Relaxed structures: P-6c2 BaTiSi3O9(0001) on F-43m GaAs(111)B

4 cells of BaTiSi3O9(0001) on 12 of GaAs(111)B, with [2-1-10] along [1-21]; the film is strained by +4.4% and +4.4% in the plane and −3.2% along its normal. The learned potential PET-MAD placed the film on the substrate, for up to three pairs of terminations. DFT then relaxed up to 6 Å on each side of the interface, with the rest of the substrate held and the rest of the film rigid, and the same atoms of each slab alone.

The interface (As84Ba16Ga84O144Si48Ti16), relaxed in r2SCAN+rVV10:
392
Lattice="0 13.8389 0 -11.9848 -6.9194 0 0 0 53.76" pbc="T T F"
Ga -7.993 -4.439 6.632
Ga -9.831 -1.248 6.628
Ga -6.149 -1.246 6.632
Ga -3.998 2.481 6.632
Ga -10.144 5.673 6.632
Ga -5.837 5.671 6.628
Ga -2.154 5.673 6.632
Ga -0.003 9.4 6.632
Ga -1.842 12.59 6.628
As -10.244 -3.61 6.713
As -7.993 0.291 6.715
As -0.003 0.291 6.715
As -9.735 3.308 6.714
As -6.249 3.31 6.713
As -1.745 3.308 6.714
As -3.998 7.21 6.715
As -5.74 10.227 6.714
As -2.254 10.229 6.713
As -3.995 -0.005 6.775
As -7.99 6.915 6.775
As 0 6.915 6.775
Ga -11.982 -6.915 9.197
Ga -9.992 -3.465 9.194
Ga -7.987 0.004 9.197
Ga -9.981 3.454 9.197
Ga -5.997 3.455 9.194
Ga -1.991 3.454 9.197
Ga -3.993 6.924 9.197
Ga -5.986 10.374 9.197
Ga -2.002 10.374 9.194
Ga -11.982 -0.001 9.271
Ga -3.992 -0.001 9.271
Ga -7.987 6.918 9.271
As -9.991 -5.764 10.061
As -11.983 -2.315 10.061
As -7.989 -2.308 10.051
As -9.979 1.155 10.062
As -5.997 1.155 10.061
As -1.989 1.155 10.062
As -7.988 4.604 10.061
As -3.994 4.611 10.051
As -5.984 8.074 10.062
As -2.002 8.075 10.061
As -3.993 11.524 10.061
As 0.001 11.53 10.051
Ga -9.987 -5.766 12.498
Ga -7.99 -2.306 12.498
Ga -3.995 -2.306 12.498
Ga -9.987 1.153 12.498
Ga -5.992 1.153 12.498
Ga -1.997 1.153 12.498
Ga -7.99 4.613 12.498
Ga -3.995 4.613 12.498
Ga 0 4.613 12.498
Ga -5.992 8.073 12.498
Ga -1.997 8.073 12.498
Ga 0 11.532 12.498
As -7.99 -4.613 13.313
As -9.987 -1.153 13.313
As -5.992 -1.153 13.313
As -1.997 -1.153 13.313
As -7.99 2.307 13.313
As -3.995 2.306 13.313
As 0 2.307 13.313
As -9.987 5.766 13.313
As -5.992 5.766 13.313
As -1.997 5.766 13.313
As -3.995 9.226 13.313
As 0 9.226 13.313
Ga -7.99 -4.613 15.76
Ga -9.987 -1.153 15.76
Ga -5.992 -1.153 15.76
Ga -1.997 -1.153 15.76
Ga -7.99 2.307 15.76
Ga -3.995 2.306 15.76
Ga 0 2.306 15.76
Ga -9.987 5.766 15.76
Ga -5.992 5.766 15.76
Ga -1.997 5.766 15.76
Ga -3.995 9.226 15.76
Ga 0 9.226 15.76
As -9.987 -3.46 16.575
As -5.992 -3.46 16.575
As -7.99 0 16.575
As -3.995 0 16.575
As 0 0 16.575
As -9.987 3.46 16.575
As -5.992 3.46 16.575
As -1.997 3.46 16.575
As -7.99 6.919 16.575
As -3.995 6.919 16.575
As 0 6.919 16.575
As -1.997 10.379 16.575
Ga -9.987 -3.46 19.022
Ga -5.992 -3.46 19.022
Ga -7.99 0 19.022
Ga -3.995 0 19.022
Ga 0 0 19.022
Ga -9.987 3.46 19.022
Ga -5.992 3.46 19.022
Ga -1.997 3.46 19.022
Ga -7.99 6.919 19.022
Ga -3.995 6.919 19.022
Ga 0 6.919 19.022
Ga -1.997 10.379 19.022
As -9.987 -5.766 19.837
As -7.99 -2.306 19.837
As -3.995 -2.306 19.837
As -9.987 1.153 19.837
As -5.992 1.153 19.837
As -1.997 1.153 19.837
As -7.99 4.613 19.837
As -3.995 4.613 19.837
As 0 4.613 19.837
As -5.992 8.073 19.837
As -1.997 8.073 19.837
As 0 11.532 19.837
Ga -9.987 -5.766 22.284
Ga -7.99 -2.306 22.284
Ga -3.995 -2.306 22.284
Ga -9.987 1.153 22.284
Ga -5.992 1.153 22.284
Ga -1.997 1.153 22.284
Ga -7.99 4.613 22.284
Ga -3.995 4.613 22.284
Ga 0 4.613 22.284
Ga -5.992 8.073 22.284
Ga -1.997 8.073 22.284
Ga 0 11.532 22.284
As -1.969 -1.125 22.835
As -3.977 2.285 22.868
As -11.957 2.285 23.066
As -7.993 2.271 23.077
As -6.008 5.796 23.079
As -7.931 9.199 23.138
As -10.007 -1.102 23.199
As -6.015 -1.148 23.2
As -0.06 2.276 23.159
As -10.013 5.79 23.206
As -1.997 5.782 23.211
As -4.024 9.236 23.18
Ga -2.571 -1.338 25.055
Ga -3.996 2.047 25.201
Ga -11.73 2.297 25.498
Ga -8.115 2.274 25.533
Ga -6.137 5.743 25.516
As -9.98 -3.537 25.616
Ga -7.854 9.15 25.642
Ga -6.003 -1.063 25.722
Ga -0.089 2.215 25.663
Ga -9.979 5.649 25.729
Ga -1.978 5.934 25.739
Ga -4.076 9.377 25.697
Ga -10.067 -1.129 25.775
As -5.948 3.357 25.803
As -1.876 10.372 25.887
As -2.194 3.479 26.14
As -4.16 6.997 26.298
As -3.897 -0.022 26.471
As -9.888 3.406 26.626
As -8.062 6.864 26.642
As -8.095 0.013 26.702
As -6.009 -3.326 26.766
As -0.027 7.082 26.765
As -11.872 -6.8 26.931
Ga -1.144 11.938 27.531
O -3.015 3.299 27.862
Ga -5.112 3.17 27.971
Ga -9.206 -3.846 28.071
O -4.337 7.046 28.081
O -10.634 -2.472 28.308
O -5.233 1.371 28.281
O -11.605 4.478 28.393
O -2.35 11.581 28.847
Si -6.15 -2.532 29.122
Si -8.007 6.606 29.104
O -1.654 8.779 29.072
O -7.709 -1.957 29.196
O -5.231 -1.182 29.223
Si -8.262 -0.408 29.156
Si -0.125 0.875 29.224
Si -0.223 7.911 29.166
O -1.688 1.456 29.326
Si -2.281 2.986 29.318
O -7.479 5.064 29.28
O -11.021 2.099 29.447
O -6.709 7.591 29.381
O -11.198 -4.734 29.517
Si -11.412 -3.078 29.545
Si -5.491 0.425 29.532
O -1.058 4.041 29.532
Si -5.132 7.182 29.479
Si -5.999 4.44 29.655
Si -2.043 10.252 29.733
Si -11.338 3.702 29.751
O -7.112 0.529 29.873
O -9.524 -0.184 30.112
O -9.172 6.964 30.146
O -5.085 5.695 30.176
O -11.96 6.665 30.348
O -0.243 6.784 30.313
O -5.985 10.262 30.314
O -3.391 3.325 30.405
O -4.291 8.05 30.497
O -10.19 4.349 30.65
O -0.727 10.576 30.65
O -3.265 10.417 30.725
O -4.567 0.829 30.771
O -6.18 3.32 30.785
O -10.673 -2.64 30.9
Ba -8.532 -4.428 31.371
Ba -2.576 -0.845 31.421
Ba -8.553 2.412 31.517
Ti -10.621 -0.858 31.605
Ti -10.503 6.064 31.6
Ba -2.59 6.094 31.603
Ti -4.601 2.58 31.73
Ti -4.598 9.56 31.652
O -10.582 -6.076 32.625
O -9.127 -1.501 32.634
O -10.623 0.838 32.618
O -9.064 5.392 32.626
O -6.043 8.699 32.635
O -4.636 -2.617 32.653
O -6.047 1.829 32.707
O -3.116 1.818 32.676
O -4.525 4.265 32.708
O -11.88 5.306 32.687
O -0.083 5.363 32.715
O -3.173 8.71 32.72
Si -11.284 -5.496 33.989
O -11.083 -3.846 33.991
O -6.928 -2.293 33.985
Si -5.291 -2.036 33.989
Si -8.257 -1.294 33.989
O -5.09 -0.386 33.991
O -7.661 0.252 33.991
Si -6.13 0.903 33.987
O -0.935 1.167 33.985
Si -11.284 1.424 33.989
Si -2.264 2.166 33.989
O -11.083 3.074 33.991
O -1.669 3.712 33.991
Si -0.137 4.362 33.987
O -6.928 4.627 33.985
Si -5.291 4.884 33.989
Si -8.257 5.626 33.989
O -5.09 6.533 33.991
O -7.661 7.172 33.991
Si -6.13 7.822 33.987
O -0.935 8.086 33.985
Si -2.264 9.085 33.989
O -1.669 10.632 33.991
Si -0.137 11.282 33.987
O -10.537 -6.068 35.298
O -4.544 -2.608 35.298
O -9.12 -1.66 35.301
O -10.537 0.852 35.298
O -6.013 1.837 35.297
O -3.128 1.8 35.301
O -4.544 4.311 35.298
O -9.12 5.259 35.301
O -0.021 5.297 35.297
O -3.128 8.719 35.301
O -6.013 8.757 35.297
O -0.021 12.217 35.297
Ba -8.553 -4.268 36.361
Ti -10.555 -0.81 36.354
Ba -2.561 -0.808 36.361
Ti -4.563 2.649 36.354
Ba -8.553 2.652 36.361
Ti -10.555 6.109 36.354
Ba -2.561 6.112 36.361
Ti -4.563 9.569 36.354
O -6.011 -3.457 37.412
O -10.534 -2.469 37.412
O -9.125 0.036 37.41
O -0.018 0.002 37.412
O -4.541 0.991 37.412
O -6.011 3.462 37.412
O -3.132 3.496 37.41
O -10.534 4.45 37.412
O -0.018 6.922 37.412
O -9.125 6.956 37.41
O -4.541 7.91 37.412
O -3.132 10.415 37.41
O -11.079 -4.691 38.721
Si -11.285 -3.039 38.723
Si -6.125 -2.521 38.722
O -7.661 -1.874 38.72
O -5.086 -1.232 38.721
Si -8.257 -0.328 38.722
Si -5.293 0.421 38.723
O -6.929 0.679 38.721
Si -0.133 0.939 38.722
O -1.668 1.586 38.72
O -11.079 2.228 38.721
Si -2.265 3.132 38.722
Si -11.285 3.88 38.723
O -0.937 4.138 38.721
Si -6.125 4.399 38.722
O -7.661 5.046 38.72
O -5.086 5.688 38.721
Si -8.257 6.591 38.722
Si -5.293 7.34 38.723
O -6.929 7.598 38.721
Si -0.133 7.859 38.722
O -1.668 8.505 38.72
Si -2.265 10.051 38.722
O -0.937 11.058 38.721
O -6.011 -3.459 40.032
O -10.531 -2.469 40.032
O -9.125 0.039 40.034
O -0.019 0.001 40.032
O -4.539 0.991 40.032
O -6.011 3.461 40.032
O -3.132 3.499 40.034
O -10.531 4.451 40.032
O -0.019 6.921 40.032
O -9.125 6.958 40.034
O -4.539 7.91 40.032
O -3.132 10.418 40.034
Ba -8.554 -4.265 41.087
Ti -10.554 -0.808 41.091
Ba -2.562 -0.805 41.087
Ba -8.554 2.654 41.087
Ti -4.562 2.651 41.091
Ti -10.554 6.111 41.091
Ba -2.562 6.114 41.087
Ti -4.562 9.571 41.091
O -10.449 0.846 42.117
O -0.061 5.393 42.096
O -10.449 7.766 42.117
O -0.061 12.313 42.096
O -3.216 1.789 42.212
O -6.078 1.859 42.162
O -4.543 4.24 42.218
O -3.216 8.709 42.212
O -6.078 8.778 42.162
O -4.543 11.16 42.218
O -9.214 -1.65 42.257
O -9.214 5.269 42.257
O -11.067 -3.809 43.174
O -11.067 3.11 43.174
Si -11.283 -5.431 43.318
O -5.131 -0.394 43.306
O -0.916 1.17 43.267
Si -11.283 1.488 43.318
O -1.638 3.737 43.299
O -5.131 6.526 43.306
O -0.916 8.09 43.267
O -1.638 10.657 43.299
O -6.968 -2.303 43.427
Si -5.346 -2.019 43.45
Si -6.181 0.858 43.413
Si -2.195 2.204 43.383
Si -0.095 4.397 43.364
O -6.968 4.616 43.427
Si -5.346 4.901 43.45
Si -6.181 7.777 43.413
Si -2.195 9.123 43.383
Si -0.095 11.317 43.364
O -7.712 0.238 43.504
O -7.712 7.158 43.504
Si -8.316 -1.321 43.564
Si -8.316 5.598 43.564
O -10.67 -5.843 44.742
O -11.898 -1.739 44.73
O -10.67 1.077 44.742
O -11.898 5.18 44.73
O -5.982 1.674 44.81
O -2.849 1.907 44.846
O -5.982 8.593 44.81
O -2.849 8.826 44.846
O -4.699 -2.489 44.859
O -9.057 -1.68 44.945
O -4.699 4.431 44.859
O -9.057 5.239 44.945
Ti -4.487 2.659 45.482
Ti -4.487 9.578 45.482
Ba -8.528 -4.451 45.635
Ba -8.528 2.468 45.635
Ba -1.81 -0.625 45.895
Ti -10.353 -0.408 45.935
Ba -1.81 6.295 45.895
Ti -10.353 6.511 45.935
O -9.116 0.471 46.784
O -9.116 7.39 46.784
O -11.733 -0.461 47.03
O -11.733 6.458 47.03
O -4.471 2.635 47.118
O -4.471 9.555 47.118

The interface (As84Ba16Ga84O144Si48Ti16), relaxed in r2SCAN+rVV10:
392
Lattice="0 13.8389 0 -11.9848 -6.9194 0 0 0 56" pbc="T T F"
Ga -7.993 -4.439 7.012
Ga -9.831 -1.248 7.008
Ga -6.149 -1.246 7.012
Ga -3.998 2.481 7.012
Ga -10.144 5.673 7.012
Ga -5.837 5.671 7.008
Ga -2.154 5.673 7.012
Ga -0.003 9.4 7.012
Ga -1.842 12.59 7.008
As -10.244 -3.61 7.093
As -7.993 0.291 7.096
As -0.003 0.291 7.096
As -9.735 3.308 7.094
As -6.249 3.31 7.093
As -1.745 3.308 7.094
As -3.998 7.21 7.096
As -5.74 10.227 7.094
As -2.254 10.229 7.093
As -3.995 -0.005 7.156
As -7.99 6.915 7.156
As 0 6.915 7.156
Ga -11.982 -6.915 9.577
Ga -9.992 -3.465 9.574
Ga -7.987 0.004 9.577
Ga -9.981 3.454 9.577
Ga -5.997 3.455 9.574
Ga -1.991 3.454 9.577
Ga -3.993 6.924 9.577
Ga -5.986 10.374 9.577
Ga -2.002 10.374 9.574
Ga -11.982 -0.001 9.651
Ga -3.992 -0.001 9.651
Ga -7.987 6.918 9.651
As -9.991 -5.764 10.441
As -11.983 -2.315 10.441
As -7.989 -2.308 10.431
As -9.979 1.155 10.442
As -5.997 1.155 10.441
As -1.989 1.155 10.442
As -7.988 4.604 10.441
As -3.994 4.611 10.431
As -5.984 8.074 10.442
As -2.002 8.075 10.441
As -3.993 11.524 10.441
As 0.001 11.53 10.431
Ga -9.987 -5.766 12.878
Ga -7.99 -2.306 12.878
Ga -3.995 -2.306 12.878
Ga -9.987 1.153 12.878
Ga -5.992 1.153 12.878
Ga -1.997 1.153 12.878
Ga -7.99 4.613 12.878
Ga -3.995 4.613 12.878
Ga 0 4.613 12.878
Ga -5.992 8.073 12.878
Ga -1.997 8.073 12.878
Ga 0 11.532 12.878
As -7.99 -4.613 13.694
As -9.987 -1.153 13.694
As -5.992 -1.153 13.694
As -1.997 -1.153 13.694
As -7.99 2.307 13.694
As -3.995 2.306 13.694
As 0 2.307 13.694
As -9.987 5.766 13.694
As -5.992 5.766 13.694
As -1.997 5.766 13.694
As -3.995 9.226 13.694
As 0 9.226 13.694
Ga -7.99 -4.613 16.14
Ga -9.987 -1.153 16.14
Ga -5.992 -1.153 16.14
Ga -1.997 -1.153 16.14
Ga -7.99 2.307 16.14
Ga -3.995 2.306 16.14
Ga 0 2.306 16.14
Ga -9.987 5.766 16.14
Ga -5.992 5.766 16.14
Ga -1.997 5.766 16.14
Ga -3.995 9.226 16.14
Ga 0 9.226 16.14
As -9.987 -3.46 16.955
As -5.992 -3.46 16.955
As -7.99 0 16.955
As -3.995 0 16.955
As 0 0 16.955
As -9.987 3.46 16.955
As -5.992 3.46 16.955
As -1.997 3.46 16.955
As -7.99 6.919 16.955
As -3.995 6.919 16.955
As 0 6.919 16.955
As -1.997 10.379 16.955
Ga -9.987 -3.46 19.402
Ga -5.992 -3.46 19.402
Ga -7.99 0 19.402
Ga -3.995 0 19.402
Ga 0 0 19.402
Ga -9.987 3.46 19.402
Ga -5.992 3.46 19.402
Ga -1.997 3.46 19.402
Ga -7.99 6.919 19.402
Ga -3.995 6.919 19.402
Ga 0 6.919 19.402
Ga -1.997 10.379 19.402
As -9.987 -5.766 20.217
As -7.99 -2.306 20.217
As -3.995 -2.306 20.217
As -9.987 1.153 20.217
As -5.992 1.153 20.217
As -1.997 1.153 20.217
As -7.99 4.613 20.217
As -3.995 4.613 20.217
As 0 4.613 20.217
As -5.992 8.073 20.217
As -1.997 8.073 20.217
As 0 11.532 20.217
Ga -9.987 -5.766 22.664
Ga -7.99 -2.306 22.664
Ga -3.995 -2.306 22.664
Ga -9.987 1.153 22.664
Ga -5.992 1.153 22.664
Ga -1.997 1.153 22.664
Ga -7.99 4.613 22.664
Ga -3.995 4.613 22.664
Ga 0 4.613 22.664
Ga -5.992 8.073 22.664
Ga -1.997 8.073 22.664
Ga 0 11.532 22.664
As -9.984 -1.154 23.384
As -3.966 2.307 23.378
As -0.007 2.306 23.438
As -3.983 9.218 23.358
As -8.003 -4.606 23.508
As -5.99 -1.157 23.544
As -2.006 -1.137 23.541
As -7.987 2.304 23.484
As -9.994 5.757 23.509
As -5.983 5.757 23.525
As -2.016 5.781 23.46
As -11.974 2.294 23.555
Ga -3.83 9.289 25.727
Ga -9.916 -1.13 25.775
Ga -3.942 2.29 25.757
Ga -11.927 -4.742 25.856
Ga -8.06 2.256 25.936
Ga -1.926 5.811 25.884
Ga -6.039 -0.985 26.029
Ga -11.857 2.488 26.047
Ga -10.039 5.745 25.986
Ga -5.984 5.878 26
Ga -7.867 9.072 25.96
Ga -1.75 12.661 26.012
As -5.882 10.366 26.642
As -9.976 -3.451 26.726
As -5.924 3.425 26.667
As -11.909 -0.034 26.808
As -1.926 3.516 26.813
As -8.081 -0.023 26.91
As -3.996 0.091 26.935
As -8.029 6.835 26.881
As -4 7.03 26.896
As -1.972 10.359 26.874
As -11.916 -6.862 27.053
As -9.877 3.485 27.058
Ga -11.814 -2.292 27.802
Ga -5.117 1.829 28.319
Ga -5.144 8.775 28.304
O -6.461 1.239 29.503
O -6.439 8.076 29.497
O -0.249 4.811 29.627
Ba -3.147 4.65 29.724
Ba -2.913 11.548 29.696
O -0.216 11.783 29.653
Ba -8.906 1.345 29.778
O -4.273 2.458 29.902
Ba -8.816 7.37 29.936
O -4.272 9.377 29.875
Ti -5.553 1.637 31.05
Ti -5.506 8.541 31.014
Ti -11.853 -2.082 31.32
Ti -11.807 4.807 31.264
O -10.057 4.168 31.693
O -10.195 -2.696 31.806
O -6.075 3.226 31.847
O -7.13 0.576 31.88
O -4.262 0.573 31.905
O -1.318 3.868 31.928
O -11.938 6.558 31.911
O -0.062 6.567 31.896
O -7.038 7.368 31.878
O -4.193 7.465 31.862
O -6.041 10.069 31.883
O -1.304 10.757 31.903
Si -9.447 -2.46 33.249
Si -7.346 -0.276 33.225
Si -9.438 4.428 33.188
O -8.856 5.969 33.21
Si -6.563 -3.209 33.3
O -8.885 -0.922 33.271
Si -0.554 0.205 33.302
Si -3.497 0.848 33.296
Si -1.462 3.055 33.341
Si -6.561 3.694 33.316
Si -7.314 6.607 33.262
Si -0.588 7.136 33.332
Si -3.503 7.778 33.284
Si -1.466 9.991 33.327
O -8.184 -3.481 33.408
O -6.349 -1.582 33.358
O -2.163 -0.107 33.38
O -0.37 1.84 33.367
O -2.956 2.406 33.385
O -0.382 8.757 33.389
O -2.961 9.329 33.382
O -8.176 3.416 33.451
O -6.326 5.308 33.473
O -2.184 6.809 33.461
O -10.51 4.082 34.343
O -10.475 -2.86 34.423
O -11.705 -0.402 34.523
O -4.43 0.477 34.543
O -7.265 0.677 34.527
O -5.691 3.01 34.476
O -1.304 4.107 34.536
O -4.481 7.419 34.501
O -7.289 7.603 34.527
O -5.73 9.981 34.512
O -1.313 11.033 34.534
O -11.726 6.54 34.554
Ba -9.799 -5.503 35.586
Ti -11.801 -2.046 35.58
Ba -3.807 -2.043 35.586
Ba -9.799 1.416 35.586
Ti -5.809 1.414 35.58
Ti -11.801 4.873 35.58
Ba -3.807 4.876 35.586
Ti -5.809 8.333 35.58
O -11.78 -3.705 36.638
O -10.371 -1.199 36.636
O -5.788 -0.245 36.638
O -7.257 2.227 36.638
O -4.378 2.26 36.636
O -11.78 3.215 36.638
O -10.371 5.72 36.636
O -1.264 5.686 36.638
O -5.788 6.674 36.638
O -7.257 9.146 36.638
O -4.378 9.18 36.636
O -1.264 12.606 36.638
Si -7.371 -3.756 37.948
O -8.907 -3.109 37.946
O -6.332 -2.467 37.947
Si -9.503 -1.564 37.948
Si -6.539 -0.815 37.948
O -8.175 -0.557 37.947
Si -1.379 -0.296 37.948
O -2.914 0.35 37.946
O -0.34 0.993 37.947
Si -3.511 1.896 37.948
Si -0.546 2.645 37.948
O -2.183 2.903 37.947
Si -7.371 3.163 37.948
O -8.907 3.81 37.946
O -6.332 4.452 37.947
Si -9.503 5.356 37.948
Si -6.539 6.105 37.948
O -8.175 6.363 37.947
Si -1.379 6.623 37.948
O -2.914 7.27 37.946
O -0.34 7.912 37.947
Si -3.511 8.816 37.948
Si -0.546 9.564 37.948
O -2.183 9.822 37.947
O -11.777 -3.704 39.257
O -10.371 -1.197 39.259
O -5.785 -0.245 39.257
O -7.258 2.225 39.257
O -4.378 2.263 39.259
O -11.777 3.215 39.257
O -10.371 5.723 39.259
O -1.265 5.685 39.257
O -5.785 6.675 39.257
O -7.258 9.145 39.257
O -4.378 9.182 39.259
O -1.265 12.604 39.257
Ba -9.8 -5.501 40.312
Ti -11.8 -2.044 40.316
Ba -3.808 -2.041 40.312
Ba -9.8 1.419 40.312
Ti -5.808 1.416 40.316
Ti -11.8 4.875 40.316
Ba -3.808 4.878 40.312
Ti -5.808 8.335 40.316
O -10.372 -2.889 41.373
O -11.782 -0.383 41.371
O -7.259 0.6 41.371
O -4.379 0.571 41.373
O -5.79 3.077 41.371
O -10.372 4.03 41.373
O -1.266 4.06 41.371
O -11.782 6.537 41.371
O -7.259 7.52 41.371
O -4.379 7.49 41.373
O -5.79 9.996 41.371
O -1.266 10.98 41.371
O -8.174 -3.529 42.679
Si -6.538 -3.272 42.682
Si -9.503 -2.529 42.683
O -6.336 -1.622 42.684
O -8.907 -0.983 42.684
Si -7.376 -0.333 42.681
O -2.181 -0.069 42.679
Si -0.545 0.188 42.682
Si -3.51 0.93 42.683
O -0.344 1.838 42.684
O -2.914 2.476 42.684
Si -1.383 3.127 42.681
O -8.174 3.391 42.679
Si -6.538 3.648 42.682
Si -9.503 4.39 42.683
O -6.336 5.298 42.684
O -8.907 5.936 42.684
Si -7.376 6.586 42.681
O -2.181 6.851 42.679
Si -0.545 7.108 42.682
Si -3.51 7.85 42.683
O -0.344 8.757 42.684
O -2.914 9.396 42.684
Si -1.383 10.046 42.681
O -10.365 -2.941 43.956
O -11.801 -0.394 43.962
O -7.235 0.636 43.964
O -4.393 0.612 44.034
O -10.365 3.978 43.956
O -1.259 3.998 44.033
O -11.801 6.525 43.962
O -4.393 7.531 44.034
O -7.235 7.555 43.964
O -1.259 10.918 44.033
O -5.833 3.086 44.053
O -5.833 10.005 44.053
Ba -9.86 -5.46 44.999
Ti -11.696 -2.039 44.994
Ti -5.849 1.353 45.039
Ba -9.86 1.46 44.999
Ti -11.696 4.88 44.994
Ti -5.849 8.272 45.039
Ba -3.493 4.597 45.302
Ba -3.493 11.516 45.302
O -10.269 -1.02 45.858
O -10.269 5.899 45.858
O -7.542 -4.33 46.235
O -11.492 -3.399 46.225
O -7.542 2.59 46.235
O -11.492 3.521 46.225
O -1.134 5.642 46.175
O -1.134 12.562 46.175
O -6.254 0.161 46.318
O -6.254 7.081 46.318
O -4.181 1.945 46.384
O -4.181 8.864 46.384
O -0.082 1.185 46.657
O -0.082 8.105 46.657
Si -7.795 -3.1 47.141
Si -7.795 3.819 47.141
Si -2.867 1.66 47.174
O -1.931 2.946 47.169
Si -2.867 8.58 47.174
O -1.931 9.866 47.169
Si -0.632 -0.217 47.264
Si -0.632 6.702 47.264
Si -9.911 -1.162 47.426
Si -0.217 2.693 47.426
Si -9.911 5.758 47.426
Si -0.217 9.613 47.426
O -6.709 -2.01 47.501
O -6.709 4.909 47.501
O -9.255 -2.686 47.664
O -8.639 -0.168 47.672
O -9.255 4.233 47.664
O -8.639 6.752 47.672
Si -6.951 -0.304 47.764
O -2.212 0.331 47.78
Si -6.951 6.615 47.764
O -2.212 7.251 47.78
O -11.361 -0.822 48.155
O -11.361 6.097 48.155
O -11.812 -4.155 48.898
O -11.812 2.764 48.898
O -6.263 0.305 48.988
O -6.263 7.224 48.988
